Relaxed structures from a DFT study of VO(OiPr)3 adsorbed on bare Cu(111)

They can include metastable forms and reference structures, such as a clean host or a free molecule. Learned potentials proposed many of the starting structures, and made any amorphous part.

The free adsorbate (C9H21O4V), relaxed in vdW-DF2:
35
C9H21O4V
V -0.257 -0.424 0.338
O 0.439 0.718 -0.576
C -1.739 2.593 1.509
C -2.555 1.445 0.901
C -2.966 1.704 -0.556
O -1.816 0.192 1.001
H -1.449 2.354 2.534
H -0.837 2.775 0.92
H -2.334 3.51 1.524
H -3.453 1.278 1.506
H -3.52 0.852 -0.953
H -3.604 2.589 -0.613
H -2.083 1.872 -1.177
C 1.143 -2.254 -2.373
C -0.358 -2.258 -2.053
C -1.173 -1.342 -2.976
O -0.577 -1.892 -0.658
H 1.311 -2.625 -3.387
H 1.546 -1.241 -2.303
H 1.683 -2.897 -1.677
H -0.742 -3.281 -2.126
H -0.807 -0.315 -2.916
H -2.228 -1.358 -2.694
H -1.087 -1.681 -4.011
C 2.13 1.056 2.522
C 2.155 -0.432 2.148
C 3.207 -0.768 1.082
O 0.834 -0.863 1.704
H 3.092 1.351 2.948
H 1.351 1.25 3.262
H 1.939 1.669 1.639
H 2.345 -1.029 3.046
H 4.207 -0.536 1.458
H 3.17 -1.829 0.83
H 3.034 -0.183 0.176
